Relaxed point defects in MgAgGaTe3 (I-42d)

Each is one defect in a periodic cell, named by the atoms that it adds and removes. Nearby atoms may have rearranged, and its site needn't be the most stable one. Unless it was free, the lattice is the bulk crystal's, which may come from another functional.

One Te vacancy (Ag16Ga16Mg16Te47, charge +2), relaxed in r2SCAN+rVV10:
95
Lattice="-12.7381 0 0 -6.369 -12.7381 0 3.1845 3.1845 18.4404" pbc="T T T"
Mg -6.331 -6.412 0.017
Te -11.099 -1.648 1.505
Te -8.027 -11.333 1.572
Te -14.416 -11.247 1.635
Te -11.044 -7.858 1.589
Te -14.453 -4.905 1.562
Te -8.035 -4.901 1.604
Te -4.725 -1.478 1.575
Te -4.668 -7.933 1.658
Ag -6.802 -9.23 2.714
Ga -9.168 -0.539 2.728
Ag -12.633 -9.594 3.014
Ag -12.766 -3.282 3.016
Ag -6.37 -3.181 2.993
Ga -3.204 -0.028 3.141
Ga -9.573 -6.352 3.165
Ga -3.227 -6.319 3.162
Te -14.33 -7.935 4.521
Te -1.677 -1.657 4.536
Te -11.046 -11.155 4.611
Te -11.132 -4.8 4.618
Te -4.756 -4.766 4.608
Te -8.053 -7.888 4.686
Te -7.958 -1.63 4.692
Ga -9.575 -9.532 6.073
Ga -9.595 -3.243 6.051
Ga -3.197 -3.202 6.05
Ag -12.755 -6.389 6.227
Ag -6.394 -6.279 6.213
Ag -6.285 0.034 6.204
Ga -15.532 -9.01 6.498
Ag -0.415 -0.314 6.5
Te -14.415 -11.04 7.594
Te -8.02 -10.957 7.641
Te -11.096 -8.085 7.642
Te -14.398 -4.647 7.616
Te -4.679 -1.7 7.623
Te -11.025 -1.619 7.555
Te -4.727 -7.907 7.722
Te -8.083 -4.652 7.658
Mg -6.383 -3.156 9.238
Mg -12.693 -3.132 9.199
Mg -3.165 0.025 9.231
Mg -12.719 -9.582 9.294
Mg -6.326 -9.553 9.311
Mg -9.584 -6.38 9.256
Mg -9.581 0.031 9.291
Mg -3.157 -6.227 9.362
Te -14.226 -7.872 10.836
Te -7.854 -7.868 10.83
Te -11.267 -4.843 10.821
Te -7.865 -1.487 10.83
Te -1.482 -1.506 10.814
Te -4.927 -4.791 10.893
Te -4.861 1.491 10.861
Te 1.493 1.513 10.894
Ag -9.563 -3.18 12.234
Ag -9.528 -9.558 12.258
Ag -15.905 -9.531 12.28
Ag -3.167 -3.15 12.268
Ga -12.739 -6.355 12.397
Ga -6.393 -6.36 12.411
Ga -6.372 -0.005 12.41
Ga -0.025 -0.019 12.416
Te -11.139 -7.908 13.807
Te -4.794 -7.905 13.828
Te -7.978 -4.812 13.826
Te -1.587 -4.813 13.828
Te -11.164 -1.564 13.826
Te -4.783 -1.544 13.846
Te -7.956 1.539 13.837
Te -1.587 1.54 13.851
Ga -9.562 -6.365 15.243
Ga -3.199 -6.352 15.231
Ga -9.569 -0.013 15.229
Ga -3.185 -0.008 15.264
Ag -12.706 -9.563 15.388
Ag -6.351 -9.564 15.424
Ag -12.737 -3.192 15.435
Ag -6.352 -3.215 15.406
Te -14.43 -7.883 16.764
Te -8.054 -7.862 16.796
Te -11.052 -4.891 16.837
Te -4.656 -4.864 16.837
Te -8.115 -1.573 16.769
Te -1.713 -1.527 16.833
Te -4.668 1.506 16.831
Te 1.71 1.487 16.827
Mg -15.881 -9.554 18.349
Mg -6.344 -0.136 18.299
Mg -9.536 -9.521 18.376
Mg -12.773 -6.402 18.376
Mg -6.348 -6.393 18.414
Mg -9.568 -3.214 18.419
Mg -0.028 0.007 18.4

One Te vacancy (Ag16Ga16Mg16Te47, charge -2), relaxed in r2SCAN+rVV10:
95
Lattice="-12.7381 0 0 -6.369 -12.7381 0 3.1845 3.1845 18.4404" pbc="T T T"
Mg -9.511 -9.6 0.018
Mg -12.706 -6.398 0.022
Mg -12.662 -0.142 0.007
Mg -15.828 -9.647 0.094
Mg -6.311 -6.435 0.064
Mg -12.876 -12.646 0.16
Te -7.977 -11.327 1.613
Te -11.016 -7.888 1.62
Te -14.425 -4.895 1.554
Te -8.014 -4.905 1.596
Te -10.973 -1.526 1.568
Te -4.696 -1.462 1.578
Te -4.612 -7.904 1.671
Te -14.575 -11.328 1.827
Ag -6.646 -9.292 2.836
Ag -12.653 -3.234 2.881
Ag -12.822 -9.529 2.983
Ag -6.343 -3.187 3.039
Ga -3.055 -6.391 3.241
Ga -9.552 -6.342 3.183
Ga -3.208 0.002 3.187
Ga -10.178 0.246 3.752
Te -1.637 -1.674 4.508
Te -8.008 -1.564 4.523
Te -11.118 -11.148 4.611
Te -4.698 -4.797 4.596
Te -11.065 -4.744 4.626
Te -14.354 -7.951 4.678
Te -8.013 -7.873 4.708
Ga -16.439 -9.824 5.482
Ga -9.57 -9.559 6.03
Ga -3.17 -3.211 6.038
Ga -9.409 -3.15 5.97
Ag -12.691 -6.361 6.193
Ag -6.442 -0.045 6.237
Ag -6.271 -6.333 6.333
Ag -0.219 -0.238 6.332
Te -14.518 -10.969 7.433
Te -10.965 -1.645 7.547
Te -7.96 -10.979 7.582
Te -11.056 -8.098 7.645
Te -4.59 -8.05 7.631
Te -14.371 -4.644 7.628
Te -4.642 -1.674 7.601
Te -8.041 -4.656 7.654
Mg -12.85 -9.632 9.106
Mg -9.441 0.092 9.139
Mg -6.289 -9.421 9.197
Mg -9.539 -6.383 9.22
Mg -3.204 -6.342 9.218
Mg -6.338 -3.151 9.202
Mg -12.666 -3.112 9.153
Mg -3.134 0.048 9.186
Te -14.214 -7.883 10.808
Te -11.247 -4.846 10.801
Te -7.856 -1.503 10.825
Te -1.464 -1.502 10.807
Te -4.894 1.533 10.783
Te 1.499 1.517 10.785
Te -7.87 -7.89 10.868
Te -4.877 -4.814 10.86
Ag -15.917 -9.561 12.233
Ag -9.542 -3.201 12.246
Ag -9.583 -9.578 12.276
Ag -3.143 -3.165 12.269
Ga -12.727 -6.377 12.36
Ga -6.363 -6.358 12.387
Ga -6.346 0.004 12.366
Ga 0.026 0.017 12.357
Te -11.15 -7.9 13.845
Te -4.768 -7.906 13.829
Te -7.957 -4.841 13.849
Te -1.566 -4.841 13.833
Te -11.143 -1.543 13.811
Te -4.748 -1.515 13.834
Te -7.943 1.535 13.827
Te -1.581 1.528 13.827
Ga -9.55 -6.375 15.306
Ga -3.15 -6.391 15.282
Ga -9.546 -0.016 15.26
Ga -3.172 0.016 15.31
Ag -12.732 -9.558 15.445
Ag -6.397 -9.515 15.408
Ag -12.719 -3.182 15.422
Ag -6.319 -3.203 15.394
Te -4.643 -4.874 16.841
Te -8.064 -1.56 16.791
Te 1.682 1.51 16.779
Te -14.427 -7.887 16.872
Te -8.102 -7.909 16.888
Te -11.046 -4.871 16.858
Te -1.696 -1.533 16.852
Te -4.65 1.521 16.87
Mg -6.389 -0.034 18.427
Mg 0.004 0.017 18.43

One Te vacancy (Ag16Ga16Mg16Te47, charge +1, atomic moments summing to 0.6 μB), relaxed in r2SCAN+rVV10:
95
Lattice="-12.7381 0 0 -6.369 -12.7381 0 3.1845 3.1845 18.4404" pbc="T T T"
Mg -6.357 -6.379 0.03
Te -8.014 -11.338 1.546
Te -4.685 -7.919 1.627
Te -11.028 -7.836 1.579
Te -14.476 -4.91 1.56
Te -8.075 -4.872 1.602
Te -11.106 -1.629 1.608
Te -4.724 -1.429 1.556
Te -14.461 -11.238 1.718
Ga -8.583 -1.097 2.263
Ag -6.805 -9.232 2.696
Ag -12.612 -9.606 2.937
Ag -12.758 -3.332 3.02
Ag -6.571 -2.959 2.975
Ga -3.184 -0.016 3.136
Ga -9.572 -6.34 3.179
Ga -3.283 -6.299 3.159
Te -14.357 -7.941 4.469
Te -4.823 -4.665 4.518
Te -1.677 -1.67 4.532
Te -11.043 -11.142 4.6
Te -8.036 -7.884 4.682
Te -11.119 -4.815 4.661
Te -8.055 -1.522 4.852
Ga -3.232 -3.191 6.033
Ga -9.563 -9.532 6.058
Ga -9.559 -3.25 6.084
Ag -12.786 -6.438 6.203
Ag -6.371 -6.217 6.165
Ag -6.212 0.041 6.252
Ga -15.508 -8.987 6.483
Ag -0.401 -0.34 6.502
Te -14.423 -11.035 7.578
Te -7.998 -10.957 7.63
Te -11.101 -8.102 7.636
Te -1.688 -4.668 7.579
Te -11.05 -1.671 7.612
Te -4.725 -7.88 7.681
Te -8.095 -4.706 7.704
Te -4.653 -1.707 7.676
Mg -12.742 -3.17 9.202
Mg -6.401 -3.169 9.236
Mg -3.145 0.044 9.239
Mg -12.734 -9.596 9.281
Mg -6.301 -9.537 9.282
Mg -9.602 -6.418 9.283
Mg -9.602 0.034 9.271
Mg -3.17 -6.225 9.352
Te -14.226 -7.868 10.826
Te -7.842 -7.89 10.84
Te -11.28 -4.852 10.829
Te -7.869 -1.471 10.82
Te -1.487 -1.506 10.826
Te -4.922 -4.781 10.901
Te -4.866 1.499 10.862
Te 1.496 1.531 10.896
Ag -9.568 -3.167 12.214
Ag -9.539 -9.552 12.271
Ag -15.885 -9.529 12.29
Ag -3.165 -3.145 12.295
Ga -12.745 -6.364 12.407
Ga -6.385 -6.363 12.41
Ga -6.377 0.001 12.414
Ga -0.028 -0.007 12.413
Te -11.149 -7.912 13.826
Te -4.779 -7.897 13.833
Te -7.988 -4.816 13.802
Te -1.588 -4.821 13.842
Te -11.166 -1.552 13.816
Te -4.786 -1.525 13.858
Te -7.948 1.544 13.858
Te -1.599 1.538 13.855
Ga -9.572 -0.016 15.242
Ga -9.561 -6.357 15.251
Ga -3.182 -6.364 15.265
Ga -3.207 0.018 15.301
Ag -12.692 -9.577 15.44
Ag -6.343 -9.566 15.403
Ag -12.738 -3.175 15.428
Ag -6.344 -3.241 15.378
Te -8.114 -1.603 16.741
Te -14.425 -7.89 16.803
Te -8.043 -7.862 16.775
Te -11.066 -4.886 16.827
Te -4.655 -4.86 16.841
Te -1.714 -1.519 16.837
Te 1.71 1.499 16.821
Te -4.667 1.508 16.898
Mg -6.479 -0.077 18.345
Mg -9.595 -9.397 18.434
Mg -12.713 -6.445 18.424
Mg -6.35 -6.395 18.416
Mg -9.584 -3.212 18.419
Mg -0.03 0.026 18.406
Mg -9.451 3.114 18.397

One Te vacancy (Ag16Ga16Mg16Te47, charge -1, atomic moments summing to 0.6 μB), relaxed in r2SCAN+rVV10:
95
Lattice="-12.7381 0 0 -6.369 -12.7381 0 3.1845 3.1845 18.4404" pbc="T T T"
Mg -15.852 -9.597 0.033
Mg -12.71 -6.37 -0.001
Mg -6.345 -6.4 0.046
Mg -12.659 -0.081 0.041
Mg -12.813 -12.691 0.064
Mg -9.605 -3.084 0.114
Te -8.032 -11.306 1.599
Te -11.012 -7.853 1.589
Te -4.637 -7.89 1.649
Te -14.412 -4.887 1.584
Te -8.041 -4.874 1.604
Te -4.7 -1.474 1.578
Te -14.46 -11.259 1.713
Te -10.979 -1.341 1.752
Ag -6.722 -9.238 2.758
Ag -12.655 -3.182 2.893
Ag -12.742 -9.51 2.981
Ag -6.339 -3.188 3.019
Ga -3.099 -6.39 3.227
Ga -9.567 -6.334 3.179
Ga -3.225 0.002 3.183
Ga -9.779 0.44 3.699
Te -1.674 -1.674 4.521
Te -11.133 -11.157 4.614
Te -14.349 -7.981 4.643
Te -4.728 -4.809 4.604
Te -11.101 -4.749 4.611
Te -8.007 -1.57 4.556
Te -8.044 -7.881 4.697
Ga -16.093 -9.967 5.567
Ga -9.597 -9.56 6.034
Ga -9.471 -3.165 5.983
Ga -3.19 -3.227 6.041
Ag -12.713 -6.365 6.203
Ag -6.389 -0.083 6.223
Ag -6.28 -6.382 6.319
Ag -0.344 -0.302 6.442
Te -14.428 -11.047 7.521
Te -4.602 -8.215 7.481
Te -8.025 -10.983 7.614
Te -11.068 -8.081 7.637
Te -14.405 -4.678 7.622
Te -8.04 -4.669 7.623
Te -11.005 -1.659 7.559
Te -4.641 -1.708 7.625
Mg -3.237 -6.457 9.115
Mg -12.797 -9.597 9.168
Mg -6.296 -9.469 9.187
Mg -9.537 -6.379 9.225
Mg -6.35 -3.179 9.212
Mg -12.705 -3.148 9.175
Mg -9.487 0.043 9.189
Mg -3.156 0.021 9.223
Te -14.241 -7.886 10.798
Te -7.848 -7.892 10.847
Te -11.251 -4.85 10.805
Te -4.859 -4.884 10.795
Te -7.851 -1.518 10.833
Te -1.472 -1.515 10.83
Te -4.889 1.52 10.814
Te 1.486 1.509 10.803
Ag -15.924 -9.566 12.241
Ag -3.189 -3.199 12.239
Ag -9.557 -9.572 12.264
Ag -9.55 -3.2 12.252
Ga -12.755 -6.37 12.351
Ga -6.353 -6.36 12.383
Ga -6.361 0.003 12.383
Ga 0.015 0.009 12.387
Te -11.157 -7.899 13.814
Te -4.769 -7.91 13.831
Te -7.944 -4.826 13.84
Te -1.583 -4.831 13.826
Te -11.133 -1.537 13.832
Te -4.768 -1.54 13.826
Te -7.948 1.545 13.829
Te -1.586 1.53 13.849
Ga -9.552 -6.372 15.265
Ga -3.168 -6.379 15.274
Ga -9.536 -0.001 15.276
Ga -3.19 -0.005 15.295
Ag -12.728 -9.544 15.429
Ag -6.366 -9.54 15.422
Ag -12.729 -3.181 15.41
Ag -6.362 -3.163 15.43
Te -8.09 -7.895 16.841
Te -11.029 -4.854 16.829
Te -4.655 -4.858 16.833
Te -1.698 -1.527 16.847
Te 1.713 1.52 16.827
Te -14.431 -7.877 16.857
Te -8.033 -1.474 16.863
Te -4.678 1.509 16.857
Mg -6.349 -6.394 18.425
Mg 0.011 0.008 18.429

One Mg vacancy (Ag16Ga16Mg15Te48, charge -2), relaxed in r2SCAN+rVV10:
95
Lattice="-12.7381 0 0 -6.369 -12.7381 0 3.1845 3.1845 18.4404" pbc="T T T"
Mg -12.739 -6.374 0.001
Mg -6.369 -6.362 0.003
Mg -9.44 -9.634 0.075
Mg -9.669 -3.105 0.072
Te -7.913 -11.478 1.418
Te -11.193 -1.261 1.413
Te -14.409 -11.24 1.601
Te -11.041 -7.885 1.582
Te -4.711 -7.89 1.596
Te -8.066 -4.851 1.584
Te -14.398 -4.85 1.598
Te -4.695 -1.497 1.6
Ag -6.488 -9.665 2.896
Ag -12.611 -3.081 2.894
Ag -12.731 -9.557 3.022
Ag -6.368 -3.184 3.022
Ga -9.549 -6.373 3.132
Ga -3.183 -6.373 3.106
Ga -9.61 -0.075 3.056
Ga -3.129 0.077 3.058
Te -17.461 -11.145 4.548
Te -1.638 -1.593 4.542
Te -11.079 -11.157 4.591
Te -8.003 -7.988 4.558
Te -14.383 -7.948 4.589
Te -11.098 -4.759 4.556
Te -4.714 -4.791 4.59
Te -8.027 -1.583 4.588
Ga -15.935 -9.572 5.994
Ga -9.553 -9.559 6.018
Ga -9.55 -3.187 6.016
Ga -3.162 -3.166 5.991
Ag 0.002 -0.002 6.128
Ag -12.729 -6.35 6.158
Ag -6.372 -6.397 6.157
Ag -6.372 -0.001 6.174
Te -14.418 -11.036 7.601
Te -8.042 -11.048 7.598
Te -11.061 -8.061 7.595
Te -4.688 -8.082 7.604
Te -8.046 -4.685 7.595
Te -1.68 -4.665 7.6
Te -11.065 -1.699 7.597
Te -4.692 -1.709 7.595
Mg -6.375 -9.558 9.222
Mg -12.739 -9.548 9.217
Mg -9.549 -6.378 9.228
Mg -3.184 -6.372 9.218
Mg -12.74 -3.183 9.215
Mg -6.371 -3.191 9.214
Mg -9.559 0 9.22
Mg -3.199 0.002 9.214
Te -14.23 -7.883 10.843
Te -11.252 -4.862 10.832
Te -4.89 -4.869 10.835
Te -7.851 -1.506 10.832
Te -1.493 -1.505 10.828
Te -4.883 1.518 10.842
Te 1.485 1.513 10.842
Te -7.861 -7.89 10.853
Ag -15.923 -9.559 12.314
Ag -9.559 -9.559 12.315
Ag -9.557 -3.18 12.271
Ag -3.183 -3.193 12.266
Ga -12.738 -6.368 12.42
Ga -6.348 -6.397 12.439
Ga -6.387 0.021 12.432
Ga -0.01 0.002 12.416
Te -7.965 -4.842 13.846
Te -11.148 -1.524 13.849
Te -4.769 -1.53 13.843
Te -11.174 -7.917 13.886
Te -4.774 -7.913 13.895
Te -1.593 -4.841 13.853
Te -7.955 1.538 13.892
Te -1.566 1.55 13.889
Ga -9.545 -6.384 15.323
Ga -3.193 0.012 15.321
Ga -3.098 -6.428 15.378
Ag -12.734 -3.183 15.423
Ag -6.361 -3.186 15.429
Ga -9.635 0.055 15.373
Ag -6.26 -9.673 15.546
Ag -12.837 -9.435 15.546
Te -8.021 -7.893 16.841
Te -4.666 -4.854 16.837
Te -8.068 -1.52 16.832
Te -4.714 1.518 16.843
Te -11.066 -4.884 16.861
Te -1.67 -1.486 16.861
Te -14.66 -8.016 17.018
Te 1.928 1.641 17.017
Mg -12.828 -6.478 18.361
Mg 0.091 0.112 18.361
Mg -3.185 3.184 18.438

One Ga vacancy (Ag16Ga15Mg16Te48, charge -3), relaxed in r2SCAN+rVV10:
95
Lattice="-12.7381 0 0 -6.369 -12.7381 0 3.1845 3.1845 18.4404" pbc="T T T"
Mg -9.561 -3.183 0.02
Te -8.03 -11.254 1.594
Te -14.416 -11.246 1.611
Te -11.063 -7.852 1.606
Te -4.706 -7.857 1.588
Te -14.415 -4.871 1.579
Te -8.026 -4.894 1.612
Te -11.091 -1.474 1.619
Te -4.684 -1.49 1.583
Ag -12.725 -9.56 3.032
Ag -6.36 -9.56 3.037
Ag -12.753 -3.193 3.044
Ag -6.363 -3.17 3.024
Ga -3.18 -6.369 3.138
Ga -9.545 -6.37 3.176
Ga -9.569 0.009 3.177
Ga -3.176 -0.01 3.16
Te -17.464 -11.144 4.643
Te -11.069 -11.148 4.611
Te -14.388 -7.961 4.595
Te -8.021 -7.975 4.622
Te -11.081 -4.773 4.62
Te -4.71 -4.776 4.595
Te -8.034 -1.597 4.611
Te -1.643 -1.585 4.635
Ga -9.522 -9.59 6.113
Ga -15.912 -9.542 6.087
Ga -9.578 -3.161 6.113
Ga -3.184 -3.195 6.083
Ag -12.724 -6.392 6.185
Ag -6.377 -6.355 6.18
Ag -6.368 -0.004 6.169
Ag 0.001 -0.004 6.265
Te -14.391 -11.041 7.608
Te -11.061 -8.075 7.629
Te -4.702 -8.043 7.606
Te -14.403 -4.702 7.604
Te -8.043 -4.678 7.631
Te -4.711 -1.703 7.608
Te -8.038 -11.044 7.689
Te -11.063 -1.703 7.685
Mg -12.738 -9.562 9.266
Mg -6.223 -9.626 9.31
Mg -9.558 -6.374 9.276
Mg -3.186 -6.369 9.257
Mg -6.37 -3.179 9.264
Mg -12.881 -3.115 9.306
Mg -3.11 -0.147 9.332
Mg -9.63 0.143 9.328
Te -7.855 -7.923 10.816
Te -11.253 -4.817 10.818
Te -7.876 -1.492 10.811
Te -4.864 1.493 10.814
Te -14.221 -7.871 10.86
Te -4.886 -4.866 10.862
Te -1.361 -1.401 10.921
Te 1.365 1.395 10.923
Ag -15.98 -9.652 12.1
Ag -3.126 -3.085 12.105
Ag -9.513 -9.62 12.361
Ga -6.375 -6.428 12.394
Ga -12.735 -6.308 12.396
Ag -9.596 -3.118 12.364
Ga -6.373 0.003 12.389
Te -11.216 -1.398 13.713
Te -1.523 1.403 13.716
Te -4.768 -7.97 13.824
Te -11.155 -7.894 13.812
Te -7.954 -4.843 13.814
Te -1.6 -4.768 13.828
Te -4.765 -1.52 13.819
Te -7.974 1.526 13.819
Ga -3.184 -6.371 15.197
Ga -9.58 -0.143 15.174
Ga -3.161 0.15 15.178
Ag -6.483 -9.658 15.33
Ga -9.556 -6.369 15.253
Ag -12.627 -3.071 15.326
Ag -12.741 -9.572 15.381
Ag -6.357 -3.169 15.382
Te -14.44 -7.875 16.809
Te -8.054 -7.876 16.823
Te -11.058 -4.855 16.816
Te -4.664 -4.868 16.814
Te -1.727 -1.485 16.777
Te 1.723 1.486 16.777
Te -8.031 -1.513 16.857
Te -4.71 1.513 16.868
Mg -0.003 0.003 18.341
Mg -9.561 -9.549 18.408
Mg -12.74 -6.374 18.408
Mg -6.366 -6.363 18.417
Mg -9.549 -3.185 18.4
Mg -3.166 -3.159 18.378
Mg 3.166 3.16 18.377

One Ga vacancy (Ag16Ga15Mg16Te48, charge -2, atomic moments summing to 0.6 μB), relaxed in r2SCAN+rVV10:
95
Lattice="-12.7381 0 0 -6.369 -12.7381 0 3.1845 3.1845 18.4404" pbc="T T T"
Mg -9.558 -3.182 0.028
Te -8.031 -11.255 1.594
Te -14.415 -11.241 1.609
Te -11.059 -7.863 1.602
Te -4.703 -7.857 1.591
Te -14.414 -4.874 1.583
Te -8.024 -4.895 1.612
Te -11.087 -1.474 1.617
Te -4.686 -1.492 1.589
Ag -12.727 -9.557 3.039
Ag -6.36 -9.56 3.035
Ag -12.75 -3.192 3.042
Ag -6.362 -3.176 3.03
Ga -3.179 -6.368 3.147
Ga -9.544 -6.375 3.174
Ga -9.566 0.009 3.176
Ga -3.176 -0.007 3.163
Te -17.465 -11.145 4.638
Te -11.072 -11.147 4.616
Te -14.388 -7.956 4.609
Te -8.018 -7.975 4.621
Te -11.084 -4.776 4.615
Te -4.71 -4.78 4.608
Te -8.029 -1.596 4.614
Te -1.639 -1.585 4.631
Ga -9.531 -9.578 6.104
Ga -15.919 -9.545 6.081
Ga -9.571 -3.171 6.1
Ga -3.177 -3.192 6.078
Ag -12.733 -6.375 6.194
Ag -6.372 -6.365 6.188
Ag -6.367 -0.004 6.179
Ag 0.001 -0.004 6.253
Te -14.4 -11.044 7.611
Te -11.062 -8.065 7.627
Te -4.711 -8.066 7.626
Te -14.39 -4.668 7.632
Te -8.043 -4.682 7.63
Te -4.702 -1.701 7.611
Te -8.041 -11.044 7.671
Te -11.055 -1.698 7.665
Mg -12.743 -9.555 9.244
Mg -3.186 -6.367 9.238
Mg -6.37 -3.179 9.245
Mg -6.256 -9.655 9.313
Mg -9.557 -6.372 9.273
Mg -12.84 -3.075 9.314
Mg -3.134 -0.099 9.301
Mg -9.611 0.105 9.303
Te -7.843 -7.917 10.825
Te -11.266 -4.82 10.826
Te -7.866 -1.503 10.815
Te -4.877 1.508 10.812
Te -14.242 -7.888 10.852
Te -4.871 -4.847 10.852
Te -1.37 -1.333 10.933
Te 1.361 1.334 10.932
Ag -15.985 -9.666 12.135
Ag -3.123 -3.076 12.14
Ag -9.516 -9.624 12.34
Ag -9.598 -3.114 12.346
Ga -6.369 -6.403 12.392
Ga -12.744 -6.331 12.391
Ga -6.372 0.004 12.382
Te -11.209 -1.389 13.715
Te -1.536 1.393 13.715
Te -4.776 -7.965 13.813
Te -11.15 -7.903 13.807
Te -7.96 -4.833 13.811
Te -1.591 -4.774 13.82
Te -4.759 -1.509 13.819
Te -7.983 1.511 13.82
Ga -3.183 -6.372 15.205
Ga -9.57 -0.147 15.203
Ga -3.172 0.142 15.207
Ag -6.459 -9.662 15.328
Ga -9.555 -6.37 15.252
Ag -12.641 -3.07 15.328
Ag -12.75 -9.567 15.37
Ag -6.352 -3.172 15.376
Te -14.44 -7.877 16.804
Te -8.057 -7.899 16.801
Te -4.666 -4.871 16.805
Te -11.055 -4.845 16.803
Te -1.727 -1.485 16.778
Te 1.721 1.482 16.776
Te -8.022 -1.521 16.857
Te -4.718 1.521 16.861
Mg -9.562 -9.551 18.42
Mg -12.738 -6.367 18.409
Mg -6.368 -6.377 18.411
Mg -9.546 -3.189 18.412
Mg -3.168 -3.166 18.386
Mg -0.003 0.001 18.36
Mg 3.166 3.161 18.385

One interstitial Te atom (Ag16Ga16Mg16Te49, charge -2), loosely relaxed in r2SCAN+rVV10:
97
Lattice="-12.7381 0 0 -6.369 -12.7381 0 3.1845 3.1845 18.4404" pbc="T T T"
Mg -15.92 -9.565 0.035
Mg -9.551 -9.577 0.037
Mg -12.702 -6.343 0.029
Mg -6.38 -6.01 0.001
Mg -12.76 -0.059 0.032
Te -6.372 -3.184 0.52
Te -14.423 -11.424 1.512
Te -4.662 -7.694 1.511
Te -14.439 -4.779 1.529
Te -11.012 -1.61 1.532
Te -7.735 -10.985 1.647
Te -11.347 -8.143 1.644
Te -8.449 -5.292 1.825
Te -4.267 -1.074 1.801
Ag -12.726 -3.194 3.026
Ag -12.92 -9.831 3.148
Ag -6.175 -9.277 3.147
Ga -3.117 -6.314 3.103
Ga -9.599 -0.066 3.103
Ag -6.294 -3.131 3.217
Ga -9.9 -6.704 3.295
Ga -2.811 0.31 3.295
Te -17.44 -11.143 4.592
Te -14.389 -7.972 4.601
Te -4.648 -4.77 4.623
Te -8.064 -1.611 4.619
Te -10.997 -11.12 4.715
Te -8.098 -8.021 4.729
Te -11.249 -4.868 4.702
Te -1.47 -1.529 4.703
Ga -15.911 -9.566 6.034
Ga -9.588 -3.274 5.994
Ga -3.125 -3.119 6.011
Ag -6.349 -6.363 6.143
Ga -9.551 -9.576 6.216
Ag -6.346 -0.043 6.154
Ag -12.84 -6.45 6.326
Ag 0.115 0.076 6.315
Te -14.375 -11.051 7.576
Te -4.711 -8.092 7.584
Te -8.032 -4.694 7.586
Te -10.996 -1.733 7.626
Te -4.669 -1.701 7.61
Te -8.042 -11.087 7.739
Te -11.061 -8.054 7.73
Te -1.729 -4.653 7.655
Mg -12.738 -9.6 9.242
Mg -6.364 -9.539 9.244
Mg -3.213 -6.406 9.21
Mg -12.741 -3.163 9.183
Mg -6.337 -3.223 9.177
Mg -9.504 -0.008 9.195
Mg -9.533 -6.328 9.257
Mg -3.191 -0.054 9.307
Te -14.237 -7.909 10.795
Te -7.841 -7.858 10.843
Te -4.898 -4.904 10.823
Te -11.266 -4.824 10.803
Te -7.819 -1.544 10.77
Te 1.502 1.487 10.772
Te -1.453 -1.548 10.868
Te -4.896 1.487 10.868
Ag -9.522 -9.57 12.234
Ag -16.013 -9.498 12.214
Ag -9.442 -3.275 12.203
Ag -3.209 -3.223 12.231
Ga -12.738 -6.378 12.332
Ga -6.365 -6.379 12.447
Ga -6.404 -0.039 12.405
Ga 0.059 -0.011 12.395
Te -10.993 -1.537 13.738
Te -8.09 1.493 13.739
Te -11.113 -7.862 13.751
Te -1.614 -4.904 13.77
Te -4.805 -1.582 13.788
Te -1.529 1.542 13.774
Te -4.79 -7.911 13.896
Te -7.931 -4.851 13.902
Ag -12.981 -9.372 15.087
Ag -12.483 -3.389 15.106
Ga -3.165 -0.017 15.184
Ga -9.51 -6.441 15.334
Ga -3.214 -6.331 15.342
Ga -9.548 -0.015 15.359
Ag -6.363 -9.595 15.473
Ag -6.347 -3.179 15.49
Te -4.822 1.705 16.343
Te -1.528 -1.735 16.379
Te -14.459 -7.887 16.85
Te -8.095 -7.989 16.919
Te -10.999 -4.891 16.851
Te -4.627 -4.792 16.94
Te -7.976 -1.451 16.918
Te 1.62 1.421 16.919
Mg -5.993 0.01 18.419
Mg -0.368 -0.031 18.432
Mg -3.18 2.807 18.419
